Relaxed crystal structures

CdIn2PbAs4 (I-42m), relaxed in r2SCAN+rVV10:
{"group": "I-42m", "cell": {"a": 6.135, "c": 12.254}, "sites": [["Cd", "2a", 0, 0, 0], ["In", "4d", 0, 0.5, 0.25], ["Pb", "2b", 0, 0, 0.5], ["As", "8i", 0.2548, 0.2548, 0.3727]]}

CdPb2As2 (R-3m), relaxed in r2SCAN+rVV10:
{"group": "R-3m", "cell": {"a": 4.375, "c": 48.567}, "sites": [["Cd", "6c", 0, 0, 0.353], ["Pb", "6c", 0, 0, 0.0764], ["Pb", "6c", 0, 0, 0.1922], ["As", "6c", 0, 0, 0.2941], ["As", "6c", 0, 0, 0.4456]]}

CdIn2GeAs4 (P-42m), relaxed in r2SCAN+rVV10:
{"group": "P-42m", "cell": {"a": 6.01, "c": 5.886}, "sites": [["Cd", "1a", 0, 0, 0], ["Ge", "1d", 0.5, 0.5, 0], ["In", "2f", 0.5, 0, 0.5], ["As", "4n", 0.2596, 0.2596, 0.2359]]}

CdSnAs2 (Pna21), relaxed in r2SCAN+rVV10:
{"group": "Pna2_1", "cell": {"a": 7.383, "b": 8.601, "c": 7.048}, "sites": [["Cd", "4a", 0.0906, 0.6233, 0], ["Sn", "4a", 0.0773, 0.1263, -0.0019], ["As", "4a", 0.0747, 0.1253, 0.3701], ["As", "4a", 0.0883, 0.6248, 0.3759]]}
